Relaxed point defects in S3MgBe2 (R3m)

Each is one defect in a periodic cell, named by the atoms that it adds and removes. Nearby atoms may have rearranged, and its site needn't be the most stable one. Unless it was free, the lattice is the bulk crystal's, which may come from another functional.

P in place of one S atom (Be18Mg9PS26, charge +1), relaxed in r2SCAN:
54
Lattice="-1.7828 -5.1465 8.7661 -3.5656 -4.1172 -8.7661 5.3484 -9.2636 0" pbc="T T T"
S 1.731 -13.295 -8.731
Mg 0.304 -12.319 -6.735
S 2.222 -10.795 -5.563
S -0.139 -8.141 -5.648
S -1.931 -4.987 -5.642
Be -0.035 -14.42 -3.618
Be -1.728 -11.307 -3.561
Be -3.586 -8.236 -3.573
Be -0.022 -8.201 -3.587
Be -1.806 -5.115 -3.586
Be 1.855 -11.227 -3.449
S 1.747 -13.33 -2.93
S 0.021 -10.25 -2.855
S -1.815 -7.177 -2.899
S -0.01 -4.138 -2.868
S 1.758 -7.224 -2.829
S 3.625 -10.335 -2.71
Be -0.022 -16.449 -0.863
Be 1.756 -13.37 -0.867
Be -1.838 -13.343 -0.861
Be -1.809 -7.189 -0.851
Be -3.561 -10.274 -0.817
Be -0.012 -10.22 -0.804
Be 1.716 -7.204 -0.786
Be -0.031 -4.114 -0.818
Be 3.521 -10.274 -0.677
S 1.759 -15.44 -0.104
S -0.025 -12.325 -0.103
S 3.489 -12.349 0.019
S -1.837 -9.25 -0.041
S 1.706 -9.209 0.001
S -0.041 -6.124 -0.024
S 1.727 -3.048 -0.036
Mg -0.321 -14.15 1.638
Mg -3.359 -8.139 1.89
Mg -1.692 -5.358 1.949
Mg 1.754 -11.691 1.994
Mg -1.91 -11.183 2.033
Mg 1.682 -5.149 1.987
Mg -0.028 -2.095 1.967
Mg 0.367 -8.442 2.122
S 3.477 -10.343 3.079
S -1.506 -7.39 3.148
S -0.092 -4.122 3.148
P 1.608 -14.023 3.222
S 0.057 -10.513 3.16
S 2.056 -7.185 3.154
Be 0 -10.345 5.209
Be -1.701 -7.254 5.204
Be 1.73 -13.488 5.302
S 3.511 -12.361 5.855
S 1.76 -9.252 5.868
S 0.02 -6.165 5.9
S 1.767 -11.277 8.713

P in place of one S atom (Be18Mg9PS26, charge +3), loosely relaxed in r2SCAN:
54
Lattice="-1.7828 -5.1465 8.7661 -3.5656 -4.1172 -8.7661 5.3484 -9.2636 0" pbc="T T T"
S 1.759 -13.388 -8.711
S 1.672 -11.414 -5.654
S 0.023 -8.304 -5.639
S -1.859 -5.317 -5.619
Be 1.779 -11.283 -3.591
Be 0.04 -8.26 -3.574
Be -1.772 -5.172 -3.575
Be -1.786 -11.296 -3.546
Be 0.027 -14.385 -3.343
Be -3.571 -8.241 -3.338
S 3.591 -10.201 -2.952
S 0.02 -4.108 -2.973
S 1.812 -13.343 -2.899
S 0.001 -10.282 -2.873
S -1.768 -7.222 -2.865
S 1.841 -7.201 -2.889
Be 1.786 -13.348 -0.867
Be 3.597 -10.233 -0.903
Be 0.034 -4.109 -0.935
Be -1.822 -13.382 -0.812
Be -3.571 -10.292 -0.761
Be -0.042 -10.265 -0.84
Be -1.752 -7.235 -0.821
Be 1.802 -7.181 -0.842
Be -0.005 -16.455 -0.584
S 0.002 -12.348 -0.055
S 1.82 -9.24 -0.061
S 0.006 -6.122 -0.098
S -1.75 -3.027 -0.122
S 1.781 -15.327 0.033
S -1.781 -9.246 0.011
S 3.522 -6.138 0.007
S 1.742 -3.112 0.003
Mg 1.695 -11.265 1.466
Mg -1.72 -5.347 1.555
Mg 1.855 -5.209 1.845
Mg -0.026 -2.101 1.831
Mg -0.063 -14.529 1.866
Mg -1.792 -11.373 2.002
Mg 3.375 -8.307 1.986
Mg -3.638 -8.389 2.068
Mg -0.16 -8.358 2.128
S 0.11 -10.492 3.099
S 1.631 -7.185 3.149
S -1.928 -7.141 3.103
P 2.797 -12.731 3.343
S 3.408 -10.628 3.288
S -0.49 -4.115 3.301
Be 0.041 -10.311 5.172
Be -1.782 -7.177 5.171
Be 1.955 -13.243 5.382
S 1.78 -9.24 5.915
S -0.014 -6.177 5.957
S 3.661 -12.28 6.184

P in place of one S atom (Be18Mg9PS26, charge +2, atomic moments summing to 0.5 μB), relaxed in r2SCAN:
54
Lattice="-1.7828 -5.1465 8.7661 -3.5656 -4.1172 -8.7661 5.3484 -9.2636 0" pbc="T T T"
S 1.782 -13.373 -8.737
Mg -0.045 -12.127 -6.649
S 0.095 -8.283 -5.661
S 1.885 -11.205 -5.629
S -1.861 -5.37 -5.632
Be 1.811 -11.285 -3.566
Be 0.027 -8.277 -3.596
Be -1.797 -5.195 -3.585
Be -0.001 -14.343 -3.525
Be -1.804 -11.285 -3.544
Be -3.668 -8.248 -3.394
S 1.804 -13.349 -2.908
S 0 -10.303 -2.872
S 3.598 -10.276 -2.853
S -1.817 -7.265 -2.915
S 1.812 -7.234 -2.883
S -0.004 -4.153 -2.933
Be 1.791 -13.352 -0.871
Be -1.79 -7.274 -0.868
Be 0.001 -4.131 -0.894
Be -1.8 -13.404 -0.806
Be -3.594 -10.29 -0.772
Be -0.01 -10.284 -0.828
Be 3.584 -10.264 -0.815
Be 1.803 -7.232 -0.832
Be -0.023 -16.451 -0.664
S -0.022 -6.174 -0.117
S -1.77 -3.054 -0.067
S 1.791 -15.375 -0.048
S 0.019 -12.374 -0.018
S -1.802 -9.285 -0.012
S 1.753 -9.262 -0.038
S 3.514 -6.183 0.003
S 1.733 -3.14 -0.001
Mg -1.739 -5.521 1.559
Mg 1.849 -11.206 1.733
Mg 1.851 -5.07 1.84
Mg 0.201 -14.306 1.915
Mg -0.157 -2.005 1.884
Mg -1.758 -11.346 1.98
Mg 0.022 -8.359 2.039
Mg -3.616 -8.43 2.062
S 0.085 -10.444 3.134
S -1.819 -7.306 3.114
S 3.504 -10.176 3.157
S 1.635 -7.027 3.158
P 2.502 -13.239 3.322
S -0.696 -4.061 3.269
Be 0.033 -10.325 5.193
Be -1.783 -7.237 5.188
Be 1.895 -13.351 5.4
S 1.763 -9.235 5.911
S -0.044 -6.187 5.945
S 3.584 -12.263 6.085

P in place of one S atom (Be18Mg9PS26, atomic moments summing to 0.6 μB), loosely relaxed in r2SCAN:
54
Lattice="-1.7828 -5.1465 8.7661 -3.5656 -4.1172 -8.7661 5.3484 -9.2636 0" pbc="T T T"
S -1.739 -5.18 -5.655
S 1.788 -11.349 -5.616
S 0.031 -8.272 -5.606
Be -0.033 -14.359 -3.574
Be -1.792 -11.317 -3.562
Be 1.732 -11.312 -3.576
Be -3.552 -8.229 -3.558
Be -0.005 -8.235 -3.553
Be -1.782 -5.136 -3.578
S 3.55 -10.301 -2.855
S -1.779 -7.208 -2.86
S 0.012 -4.112 -2.858
P 1.813 -13.403 -2.834
S -0.026 -10.28 -2.848
S 1.779 -7.201 -2.849
Be -0.007 -16.455 -0.806
Be -1.803 -13.358 -0.801
Be 1.786 -13.38 -0.771
Be -3.576 -10.281 -0.797
Be -0.025 -10.28 -0.799
Be 3.555 -10.286 -0.802
Be -1.794 -7.194 -0.812
Be 1.765 -7.191 -0.801
Be -0.01 -4.102 -0.811
S 1.758 -15.447 0.02
S -0.052 -12.314 0.026
S 3.568 -12.314 0.021
S -1.804 -9.234 -0.02
S 1.756 -9.243 -0.017
S 5.316 -9.235 -0.021
S -0.026 -6.15 -0.016
S 1.756 -3.069 -0.018
Mg 0.018 -14.428 1.955
Mg -1.733 -11.364 1.983
Mg 1.795 -11.345 1.96
Mg -3.54 -8.256 1.988
Mg 0.004 -8.262 2
Mg 3.562 -8.246 1.964
Mg -1.748 -5.175 1.998
Mg 1.798 -5.155 1.998
Mg 0.02 -2.082 1.993
S 3.577 -10.302 3.147
S 1.789 -7.22 3.146
S 1.802 -13.405 3.152
S 0.034 -10.318 3.16
S -1.772 -7.224 3.159
S 0.016 -4.131 3.159
Be 1.78 -13.377 5.206
Be -0.001 -10.284 5.213
Be -1.776 -7.216 5.209
S 3.566 -12.328 5.908
S 1.755 -9.244 5.918
S -0.013 -6.163 5.917
S 1.76 -11.297 8.75

P in place of one S atom (Be50Mg25PS74, charge -1), relaxed in r2SCAN:
150
Lattice="-8.9139 -5.1465 8.7661 0 10.2929 8.7661 -8.9139 5.1465 -8.7661" pbc="T T T"
S -10.691 4.11 -5.608
S -7.127 4.111 -5.609
S -8.909 7.199 -5.608
Be -10.694 4.119 -3.554
Be -7.132 4.118 -3.555
Be -8.914 7.203 -3.554
S -10.703 2.056 -2.853
S -7.128 2.055 -2.853
S -12.486 5.145 -2.853
S -5.344 5.146 -2.852
S -10.698 8.242 -2.853
S -7.132 8.242 -2.853
S -14.265 2.058 -2.847
S -3.566 2.059 -2.846
S -8.914 5.147 -2.823
S -8.915 11.326 -2.847
Be -14.253 2.067 -0.797
Be -10.684 2.06 -0.802
Be -7.148 2.061 -0.801
Be -3.58 2.068 -0.797
Be -12.476 5.16 -0.802
Be -5.358 5.161 -0.801
Be -10.706 8.226 -0.802
Be -7.126 8.225 -0.802
Be -8.916 11.312 -0.797
Be -8.914 5.147 -0.749
S -14.274 0.006 -0.007
S -3.565 0.007 -0.007
S -8.919 3.048 -0.027
S -12.487 3.091 -0.007
S -5.352 3.092 -0.006
S -1.787 3.087 -0.007
S -10.739 6.202 -0.029
S -7.098 6.203 -0.027
S -8.919 9.273 -0.007
S -7.141 12.361 -0.007
Mg -16.042 1.021 1.999
Mg -12.49 1.006 1.993
Mg -5.325 1.005 1.993
Mg -1.773 1.021 1.999
Mg -8.907 1.073 2.021
Mg -14.277 4.104 1.992
Mg -3.536 4.103 1.993
Mg -12.429 7.172 2.022
Mg -5.384 7.172 2.021
Mg -10.696 10.306 1.992
Mg -7.12 10.306 1.993
Mg -8.908 13.376 1.998
Mg -10.705 4.101 2.102
Mg -7.106 4.099 2.105
Mg -8.906 7.209 2.102
S -12.477 -1.046 3.159
S -8.909 -1.017 3.155
S -5.34 -1.047 3.159
S -14.264 2.049 3.156
S -10.729 2.001 3.183
S -7.087 2 3.185
S -3.554 2.048 3.157
S -16.049 5.143 3.158
S -12.536 5.132 3.183
P -8.907 5.134 3.163
S -5.278 5.132 3.185
S -1.767 5.143 3.158
S -14.24 8.219 3.155
S -3.576 8.219 3.155
S -10.712 8.283 3.183
S -7.102 8.284 3.183
S -12.481 11.321 3.158
S -8.909 11.322 3.156
S -5.337 11.322 3.158
Be -12.479 -1.028 5.207
Be -8.914 -1.024 5.204
Be -5.35 -1.029 5.206
Be -14.257 2.062 5.207
Be -10.688 2.059 5.223
Be -7.14 2.059 5.224
Be -3.57 2.062 5.208
Be -16.044 5.148 5.205
Be -8.913 5.146 5.187
Be -1.783 5.149 5.206
Be -12.474 5.154 5.223
Be -5.352 5.154 5.224
Be -14.258 8.232 5.204
Be -10.7 8.226 5.222
Be -7.126 8.226 5.223
Be -3.57 8.233 5.204
Be -12.48 11.321 5.205
Be -8.914 11.317 5.207
Be -5.348 11.321 5.206
S -8.915 -3.087 5.914
S -10.698 -0.008 5.926
S -7.132 -0.009 5.926
S -12.48 3.089 5.931
S -8.915 3.072 5.947
S -5.349 3.089 5.932
S -14.272 6.182 5.926
S -10.713 6.185 5.947
S -7.118 6.184 5.947
S -3.558 6.182 5.926
S -16.047 9.265 5.914
S -12.488 9.269 5.925
S -8.914 9.264 5.931
S -5.341 9.269 5.926
S -1.784 9.266 5.914
Be -8.917 -3.084 7.964
Be -10.7 0.002 7.971
Be -7.133 0.001 7.971
Be -12.483 3.089 7.977
Be -8.915 3.076 7.977
Be -5.348 3.089 7.978
Be -14.265 6.178 7.971
Be -10.71 6.184 7.977
Be -7.121 6.184 7.977
Be -3.567 6.179 7.971
Be -16.046 9.265 7.964
Be -12.481 9.266 7.97
Be -8.916 9.267 7.977
Be -5.351 9.267 7.971
Be -1.786 9.266 7.964
S -7.138 -2.06 8.759
S -12.474 1.031 8.761
S -8.92 1.018 8.773
S -5.365 1.031 8.76
S -14.265 4.134 8.761
S -10.703 4.121 8.77
S -7.135 4.121 8.77
S -3.573 4.135 8.76
S -12.5 7.219 8.773
S -8.919 7.212 8.77
S -5.339 7.219 8.774
S -1.784 7.216 8.759
S -10.711 10.29 8.76
S -7.128 10.29 8.761
Mg -8.907 -1.033 10.763
Mg -10.699 2.054 10.769
Mg -7.115 2.055 10.77
Mg -12.476 5.13 10.77
Mg -8.908 5.141 10.764
Mg -5.34 5.13 10.769
Mg -14.255 8.226 10.764
Mg -10.684 8.235 10.77
Mg -7.131 8.235 10.77
Mg -3.561 8.225 10.763
S -8.909 3.082 11.923
S -10.693 6.171 11.923
S -7.126 6.17 11.923
Be -8.914 3.087 13.972
Be -10.699 6.178 13.972
Be -7.13 6.177 13.972
S -8.92 5.152 17.517
